Relaxed structures from a DFT study of Mo(CH3)F5 adsorbed on Mo(111)

They can include metastable forms and reference structures, such as a clean host or a free molecule. Learned potentials proposed many of the starting structures, and made any amorphous part.

A slab (CF5H3Mo85), relaxed in rev-vdW-DF2 with the first 42 atoms held:
94
Lattice="11.7814 0 0 -5.8907 10.203 0 0 0 27.5" pbc="T T F"
Mo 9.257 0.486 6
Mo 1.683 1.943 6
Mo 5.891 3.401 6
Mo -1.683 4.859 6
Mo 2.525 6.316 6
Mo 6.732 7.774 6
Mo -0.841 9.231 6
Mo 6.732 0.972 6.909
Mo -0.841 2.429 6.909
Mo 3.366 3.887 6.909
Mo 7.574 5.344 6.909
Mo 0 6.802 6.909
Mo 4.208 8.26 6.909
Mo -3.366 9.717 6.909
Mo 0 0 7.818
Mo 4.208 1.458 7.818
Mo 8.415 2.915 7.818
Mo 0.842 4.373 7.818
Mo 5.049 5.83 7.818
Mo -2.525 7.288 7.818
Mo 1.683 8.745 7.818
Mo 9.257 0.486 8.727
Mo 1.683 1.943 8.727
Mo 5.891 3.401 8.727
Mo -1.683 4.859 8.727
Mo 2.525 6.316 8.727
Mo 6.732 7.774 8.727
Mo -0.841 9.231 8.727
Mo 6.732 0.972 9.636
Mo -0.841 2.429 9.636
Mo 3.366 3.887 9.636
Mo 7.574 5.344 9.636
Mo 0 6.802 9.636
Mo 4.208 8.26 9.636
Mo -3.366 9.717 9.636
Mo 0 0 10.545
Mo 4.208 1.458 10.545
Mo 8.415 2.915 10.545
Mo 0.842 4.373 10.545
Mo 5.049 5.83 10.545
Mo -2.525 7.288 10.545
Mo 1.683 8.745 10.545
Mo 9.259 0.485 11.468
Mo 1.684 1.941 11.47
Mo 5.887 3.404 11.469
Mo -1.685 4.859 11.462
Mo 2.527 6.314 11.464
Mo 6.73 7.774 11.471
Mo -0.839 9.232 11.464
Mo 6.73 0.975 12.392
Mo -0.848 2.412 12.384
Mo 3.359 3.882 12.395
Mo 7.56 5.332 12.383
Mo 0.001 6.796 12.402
Mo 4.208 8.256 12.39
Mo -3.369 9.705 12.393
Mo 11.767 0.013 13.304
Mo 4.208 1.454 13.299
Mo 8.417 2.922 13.272
Mo 0.827 4.359 13.28
Mo 5.058 5.826 13.303
Mo -2.533 7.276 13.278
Mo 1.672 8.742 13.289
Mo -1.695 4.842 14.186
Mo 2.525 6.296 14.24
Mo -0.867 9.222 14.242
Mo 9.238 0.512 14.275
Mo 1.669 1.946 14.262
Mo 5.902 3.402 14.28
Mo 6.747 7.765 14.262
Mo 6.719 0.958 15.021
Mo 3.349 3.881 15.019
Mo -0.009 6.785 15.021
Mo 4.195 8.256 15.008
Mo -3.374 9.708 15.022
Mo -0.857 2.42 15.089
Mo 7.564 5.337 15.084
Mo 4.202 1.453 15.74
Mo 1.685 8.743 15.738
Mo 8.356 2.862 15.838
Mo 0.834 4.363 15.84
Mo 4.982 5.845 15.755
Mo -2.543 7.282 15.833
Mo 5.884 10.141 15.751
F -0.447 3.128 17.206
F 8.193 5.851 17.212
Mo -1.54 5.045 17.306
F 8.901 3.493 17.711
F 0.444 5.352 17.704
F -1.509 7.054 17.698
C -1.582 5.01 19.451
H -1.252 4.01 19.768
H -2.62 5.193 19.765
H -0.912 5.785 19.841

A slab (CF5H3Mo85), relaxed in rev-vdW-DF2 with the first 42 atoms held:
94
Lattice="11.7814 0 0 -5.8907 10.203 0 0 0 27.5" pbc="T T F"
Mo 9.257 0.486 6
Mo 1.683 1.943 6
Mo 5.891 3.401 6
Mo -1.683 4.859 6
Mo 2.525 6.316 6
Mo 6.732 7.774 6
Mo -0.841 9.231 6
Mo 6.732 0.972 6.909
Mo -0.841 2.429 6.909
Mo 3.366 3.887 6.909
Mo 7.574 5.344 6.909
Mo 0 6.802 6.909
Mo 4.208 8.26 6.909
Mo -3.366 9.717 6.909
Mo 0 0 7.818
Mo 4.208 1.458 7.818
Mo 8.415 2.915 7.818
Mo 0.842 4.373 7.818
Mo 5.049 5.83 7.818
Mo -2.525 7.288 7.818
Mo 1.683 8.745 7.818
Mo 9.257 0.486 8.727
Mo 1.683 1.943 8.727
Mo 5.891 3.401 8.727
Mo -1.683 4.859 8.727
Mo 2.525 6.316 8.727
Mo 6.732 7.774 8.727
Mo -0.841 9.231 8.727
Mo 6.732 0.972 9.636
Mo -0.841 2.429 9.636
Mo 3.366 3.887 9.636
Mo 7.574 5.344 9.636
Mo 0 6.802 9.636
Mo 4.208 8.26 9.636
Mo -3.366 9.717 9.636
Mo 0 0 10.545
Mo 4.208 1.458 10.545
Mo 8.415 2.915 10.545
Mo 0.842 4.373 10.545
Mo 5.049 5.83 10.545
Mo -2.525 7.288 10.545
Mo 1.683 8.745 10.545
Mo 9.257 0.493 11.466
Mo 1.684 1.947 11.465
Mo 5.899 3.399 11.466
Mo -1.683 4.859 11.47
Mo 2.525 6.315 11.466
Mo 6.734 7.778 11.466
Mo -0.844 9.23 11.46
Mo 6.728 0.964 12.368
Mo -0.846 2.424 12.388
Mo 3.365 3.883 12.382
Mo 7.576 5.341 12.395
Mo 0.009 6.797 12.398
Mo 4.206 8.256 12.383
Mo -3.37 9.722 12.397
Mo 0.011 0.005 13.296
Mo 4.224 1.45 13.27
Mo 8.389 2.897 13.317
Mo 0.83 4.384 13.296
Mo 5.056 5.823 13.294
Mo -2.523 7.292 13.299
Mo 1.668 8.758 13.265
Mo 6.731 7.778 14.247
Mo -0.833 9.241 14.218
Mo 9.213 0.458 14.262
Mo 1.713 1.931 14.265
Mo 5.867 3.349 14.262
Mo -1.699 4.854 14.25
Mo 2.501 6.347 14.272
Mo -0.858 2.424 15.004
Mo 3.348 3.909 15.001
Mo 7.575 5.349 15.022
Mo 4.227 8.253 15.006
Mo 0.003 6.789 15.083
Mo -3.379 9.729 15.079
Mo 6.723 0.952 15.155
Mo 11.736 0.031 15.745
Mo 0.846 4.321 15.747
Mo 5.044 5.823 15.733
Mo 4.109 1.556 15.846
Mo 8.462 2.965 15.772
Mo -2.554 7.262 15.773
Mo 1.787 8.676 15.846
F -0.852 7.3 17.192
F -2.743 8.947 17.193
Mo -0.625 9.473 17.235
F 6.673 0.884 17.321
F 4.231 0.97 17.799
F 1.197 8.679 17.804
C -0.893 9.169 19.353
H -0.59 8.142 19.597
H -1.95 9.339 19.597
H -0.255 9.895 19.878

A slab (CF5H3Mo85), relaxed in rev-vdW-DF2 with the first 42 atoms held:
94
Lattice="11.7814 0 0 -5.8907 10.203 0 0 0 27.5" pbc="T T F"
Mo 9.257 0.486 6
Mo 1.683 1.943 6
Mo 5.891 3.401 6
Mo -1.683 4.859 6
Mo 2.525 6.316 6
Mo 6.732 7.774 6
Mo -0.841 9.231 6
Mo 6.732 0.972 6.909
Mo -0.841 2.429 6.909
Mo 3.366 3.887 6.909
Mo 7.574 5.344 6.909
Mo 0 6.802 6.909
Mo 4.208 8.26 6.909
Mo -3.366 9.717 6.909
Mo 0 0 7.818
Mo 4.208 1.458 7.818
Mo 8.415 2.915 7.818
Mo 0.842 4.373 7.818
Mo 5.049 5.83 7.818
Mo -2.525 7.288 7.818
Mo 1.683 8.745 7.818
Mo 9.257 0.486 8.727
Mo 1.683 1.943 8.727
Mo 5.891 3.401 8.727
Mo -1.683 4.859 8.727
Mo 2.525 6.316 8.727
Mo 6.732 7.774 8.727
Mo -0.841 9.231 8.727
Mo 6.732 0.972 9.636
Mo -0.841 2.429 9.636
Mo 3.366 3.887 9.636
Mo 7.574 5.344 9.636
Mo 0 6.802 9.636
Mo 4.208 8.26 9.636
Mo -3.366 9.717 9.636
Mo 0 0 10.545
Mo 4.208 1.458 10.545
Mo 8.415 2.915 10.545
Mo 0.842 4.373 10.545
Mo 5.049 5.83 10.545
Mo -2.525 7.288 10.545
Mo 1.683 8.745 10.545
Mo 9.249 0.483 11.467
Mo 1.685 1.946 11.466
Mo 5.888 3.4 11.467
Mo -1.689 4.859 11.468
Mo 2.521 6.323 11.464
Mo 6.733 7.771 11.461
Mo -0.84 9.229 11.467
Mo 6.733 0.966 12.388
Mo -0.844 2.421 12.383
Mo 3.365 3.884 12.384
Mo 7.567 5.334 12.397
Mo -0.002 6.802 12.395
Mo 4.209 8.256 12.37
Mo -3.37 9.72 12.396
Mo 4.196 1.443 13.295
Mo 8.399 2.924 13.297
Mo 0.834 4.383 13.293
Mo 5.038 5.847 13.266
Mo -2.538 7.288 13.298
Mo 1.703 8.735 13.318
Mo 5.878 10.186 13.265
Mo 6.71 7.772 14.214
Mo 9.29 0.464 14.268
Mo 1.658 1.905 14.262
Mo 5.878 3.437 14.268
Mo -1.691 4.859 14.251
Mo 2.569 6.323 14.263
Mo -0.838 9.223 14.251
Mo 6.731 0.963 15.004
Mo -0.854 2.455 15.006
Mo 3.341 3.859 14.998
Mo -0.016 6.803 15.023
Mo 7.556 5.331 15.082
Mo -3.371 9.726 15.079
Mo 4.221 8.256 15.152
Mo 4.235 1.489 15.747
Mo 8.396 2.86 15.744
Mo 0.835 4.372 15.733
Mo -0.017 0.122 15.84
Mo 4.994 5.704 15.849
Mo -2.502 7.282 15.772
Mo 1.606 8.763 15.773
F 7.924 6.273 17.197
Mo 6.409 7.842 17.236
F -3.383 8.738 17.191
F 4.306 8.252 17.323
F 5.454 6.096 17.801
F -5.599 9.818 17.799
C 6.797 7.768 19.358
H 7.176 6.768 19.608
H -4.248 8.545 19.605
H 5.847 7.961 19.879
